Relaxed structures: amorphous Hf36Al34Ta30 oxide

A learned potential made each cell by melting and quenching, and DFT then relaxed it at 0 K.

A cell of the glass, with its volume free (Al12Hf13O69Ta10), relaxed in r2SCAN+rVV10:
104
Lattice="10.7273 0 0 0 10.7273 0 0 0 10.7273" pbc="T T T"
O 7.852 1.78 0.247
Ta 6.529 3.319 0.194
O 1.742 6.093 0.182
O 6.971 5.075 0.274
O 1.219 8.779 0.508
O 9.785 4.022 0.702
O 2.006 0.593 0.861
Al 7.298 6.562 1.216
Hf 2.553 2.471 1.479
O 3.455 4.574 1.62
O 5.641 6.996 1.643
O 6.964 10.156 1.552
Hf 9.315 2.322 1.73
O 10.226 0.236 1.777
O 8.578 7.731 1.773
Ta 8.73 9.68 1.794
Al 2.276 5.862 1.862
Hf 2.498 9.59 1.92
O 4.361 1.344 1.97
O 7.25 3.168 2.068
O 2.914 7.469 2.13
Al 5.53 0.054 2.261
O 0.635 2.725 2.38
O 4.455 9.447 2.495
O 7.746 5.887 2.965
Ta 4.722 7.554 3.125
O 8.659 0.957 3.377
O 2.893 2.726 3.447
O 1.823 5.072 3.378
O 9.317 3.691 3.453
Al 9.023 7.166 3.458
O 9.567 9.044 3.478
O 1.509 10.192 3.472
O 5.915 0.764 3.816
Al 4.472 1.903 3.78
O 5.3 3.525 3.8
Al 3.609 4.357 3.763
Hf 7.251 4.17 3.865
Ta 0.374 3.88 3.98
O 10.365 6.108 4.001
Hf 10.482 0.092 4.14
O 6.294 8.069 4.124
O 4.405 5.939 4.165
O 3.466 8.324 4.587
O 0.347 2.133 4.935
Hf 7.331 0.928 5.169
O 8.744 7.481 5.309
O 3.936 1.395 5.409
O 7.725 2.876 5.475
O 3.439 4.003 5.626
O 6.709 5.668 5.581
O 9.019 10.661 5.644
O 0.818 4.688 5.852
Ta 6.935 7.774 5.892
Ta 10.334 6.3 6.027
O 6.746 9.689 6.055
O 9.05 4.979 6.191
O 1.082 8.021 6.207
Ta 3.017 7.976 6.287
O 0.644 10.637 6.331
Hf 4.797 5.347 6.396
Al 0.826 1.675 6.591
O 5.703 3.545 6.652
O 2.897 6.133 6.72
O 5.062 7.48 6.788
O 6.03 1.159 6.906
Ta 4.267 2.281 6.969
Al 2.194 4.389 7.042
O 3.172 9.776 7.011
O 2.175 2.522 7.209
Hf 7.525 4.246 7.251
Al 9.604 10.692 7.271
O 10.101 1.654 7.604
Al 1.158 9.383 7.572
O 9.96 6.913 7.73
Al 6.53 10.395 7.689
O 7.518 8.005 7.8
O 3.827 4.173 8.073
O 6.268 5.607 8.125
O 8.104 0.223 8.303
O 10.275 9.451 8.38
O 1.439 4.903 8.612
O 2.241 8.263 8.599
O 4.127 1.187 8.651
O 9.44 4.013 8.728
O 5.412 9.429 8.66
O 1.646 0 8.888
Ta 3.527 10.164 8.922
O 7.079 3.101 8.996
Hf 5.781 7.334 9.009
Hf 8.84 2.031 9.169
Hf 9.046 7.921 9.243
O 4.012 6.627 9.804
Hf 3.236 4.672 9.959
Ta 10.72 4.774 9.975
O 9.929 6.456 10.233
O 7.278 7.491 10.285
Al 2.475 7.702 10.286
O 10.295 1.646 10.441
Hf 0.398 10.551 10.503
O 4.681 3.258 10.604
O 3.583 9.245 10.595
O 1.692 3.514 10.671
O 9.289 9.482 10.679

A cell of the glass, with its volume free (Al12Hf12O67Ta10), relaxed in r2SCAN+rVV10:
101
Lattice="10.6544 0 0 0 10.6544 0 0 0 10.6544" pbc="T T T"
O 0.77 1.397 0.013
O 3.828 2.302 0.119
Hf 7.56 3.762 0.083
Ta 4.599 4.459 0.105
O 10.15 9.756 0.245
O 9.98 7.092 0.328
O 1.772 3.638 0.858
O 6.286 5.002 1.13
Al 4.824 1.429 1.234
O 8.908 1.563 1.199
O 6.332 2.395 1.202
O 2.415 6.981 1.245
O 5.805 10.641 1.156
Hf 10.543 2.819 1.32
O 9.108 4.27 1.403
O 4.692 8.171 1.42
Hf 0.623 8.078 1.459
Ta 6.53 8.804 1.539
Al 9.752 0.036 1.814
Al 7.312 1.01 1.762
O 8.059 10.012 1.843
O 4.066 4.64 2.023
O 7.614 7.338 2.218
Al 2.385 4.517 2.603
O 2.196 9.182 2.57
O 0.221 1.376 2.716
O 4.003 1.15 2.789
O 0.612 4.077 2.827
Al 5.797 4.93 2.841
O 10.337 9.362 2.826
O 0.156 6.873 3.047
Hf 3.51 7.625 2.972
Hf 9.586 5.161 3.418
O 7.271 1.174 3.543
Al 2.901 10.527 3.458
O 7.485 5.164 3.64
O 6.245 8.935 3.599
O 5.702 3.396 3.722
O 2.712 3.231 3.844
O 2.524 5.975 3.781
O 5.287 6.466 3.764
Al 4.29 2.406 4.121
Ta 7.331 7.27 4.141
O 9.27 3.204 4.214
Hf 0.821 2.566 4.309
O 3.845 9.283 4.29
O 2.118 0.897 4.64
Hf 10.311 8.402 4.598
O 9.078 6.683 4.745
Hf 7.393 2.923 4.853
O 8.341 8.97 4.885
Hf 6.899 10.406 4.897
O 0.403 4.693 5.195
O 5.332 1.486 5.34
Al 1.803 5.865 5.415
O 4.248 4.584 5.601
Al 5.004 6.174 5.645
O 0.306 9.934 5.653
O 6.674 6.689 5.864
O 0.965 7.338 5.987
O 3.738 7.332 6.014
Al 4.145 9.035 5.991
O 7.888 1.133 6.077
O 0.977 2.406 6.325
O 5.865 9.31 6.395
O 7.165 4.113 6.451
Hf 1.571 0.451 6.602
O 3.615 10.583 6.67
Al 4.855 1.143 7.028
O 2.08 4.985 6.979
O 9.304 2.836 7.226
Ta 0.03 4.034 7.157
O 9.464 5.521 7.299
O 4.003 2.583 7.508
Ta 3.896 4.435 7.476
Ta 7.528 5.667 7.563
O 5.335 5.662 7.66
Al 1.192 7.876 7.666
O 1.793 9.512 7.892
Ta 8.414 1.177 8.01
O 10.299 0.569 8.121
O 6.209 0.673 8.071
O 7.643 7.596 8.094
Hf 6.352 9.261 8.43
O 10.481 8.478 8.6
O 2.128 1.073 8.722
O 2.287 7.071 8.805
O 8.2 10.052 8.849
O 0.69 3.609 8.901
O 4.541 8.88 9.2
O 3.147 4.314 9.344
O 7.821 5.219 9.343
O 8.173 2.286 9.448
Ta 0.8 10.316 9.442
O 5.788 3.706 9.596
Hf 8.931 8.153 9.746
Ta 2.122 2.66 9.822
O 4.502 6.249 10.246
Ta 3.349 7.753 10.161
O 6.957 8.442 10.391
O 1.95 9.163 10.555

A cell of the glass, with its volume free (Al10Hf12O64Ta10), relaxed in r2SCAN+rVV10:
96
Lattice="10.4802 0 0 0 10.4802 0 0 0 10.4802" pbc="T T T"
O 6.272 6.913 0.334
O 3.405 0.442 0.43
O 3.005 3.783 0.392
Hf 8.173 7.714 0.362
O 8.7 5.629 0.705
O 9.253 1.626 0.789
O 1.88 8.712 0.885
O 4.128 5.819 1.195
O 7.518 9.388 1.187
O 10.036 7.97 1.332
O 1.433 2.045 1.696
O 6.451 4.791 1.827
Hf 4.543 3.945 1.96
Al 5.54 6.763 2.03
O 5.15 8.578 2.091
Hf 4.234 10.297 2.141
O 5.03 1.856 2.182
O 10.182 3.854 2.337
O 7.357 7.143 2.531
Ta 9.564 1.666 2.587
Ta 0.862 8.759 2.558
O 10.426 10.439 2.584
Hf 8.521 5.01 2.707
O 7.865 0.663 2.974
Al 1.275 3.298 2.961
O 1.528 6.998 3.017
Ta 7.196 9.081 3.035
O 2.804 4.135 3.122
O 8.033 3.028 3.237
O 2.673 9.687 3.166
Ta 6.429 1.937 3.578
O 4.807 6.305 3.638
O 5.692 0.03 3.698
O 5.472 3.64 3.95
O 8.737 8.786 4.006
Hf 2.796 6.007 4.103
O 0.492 2.268 4.167
O 9.343 5.786 4.281
O 0.817 8.97 4.621
O 6.084 8.499 4.689
Al 2.53 9.216 4.92
O 9.232 0.694 5.187
O 3.201 7.65 5.275
Al 9.733 9.494 5.252
O 6.05 1.723 5.413
O 1.456 5.048 5.398
O 3.598 0.009 5.526
Al 5.109 3.5 5.714
Al 10.152 5.116 5.667
Hf 5.236 6.928 5.685
O 4.115 5.123 5.844
Ta 5.585 10.081 5.806
O 9.264 3.612 5.918
O 3.58 2.732 6.057
Ta 10.156 2.032 6.15
O 7.045 6.404 6.214
O 0.916 0.284 6.604
Al 2.547 4.167 6.558
O 7.235 10.123 6.699
O 1.331 2.796 6.898
O 9.536 8.735 6.85
Hf 2.719 1.175 7.049
O 5.16 8.548 6.987
O 9.989 5.73 7.335
O 5.817 3.511 7.405
Hf 8.408 7.066 7.447
O 5.13 0.74 7.615
O 9.505 1.569 7.971
O 3.038 9.893 7.956
O 2.674 4.829 8.192
Hf 10.365 10.022 8.266
Hf 6.681 10.01 8.623
Ta 5.272 2.362 8.708
O 7.864 5.627 8.724
O 3.328 2.187 8.833
O 7.111 8.028 8.832
O 1.158 8.642 9.017
O 5.07 5.723 9.063
O 8.669 10.158 9.342
O 6.824 1.402 9.427
Hf 9.772 5.021 9.389
O 9.595 7.28 9.408
Al 5.323 7.507 9.372
O 1.273 0.62 9.461
Al 8.622 1.74 9.594
O 3.459 7.483 9.59
O 0.543 3.364 9.702
O 8.337 3.514 9.716
O 5.043 9.294 9.693
Ta 2.943 9.422 9.69
Ta 3.139 5.516 9.839
Hf 6.755 4.876 10.184
O 1.244 5.973 10.227
Ta 1.84 2.243 10.338
O 5.397 3.366 10.365
Al 0.641 7.632 10.36
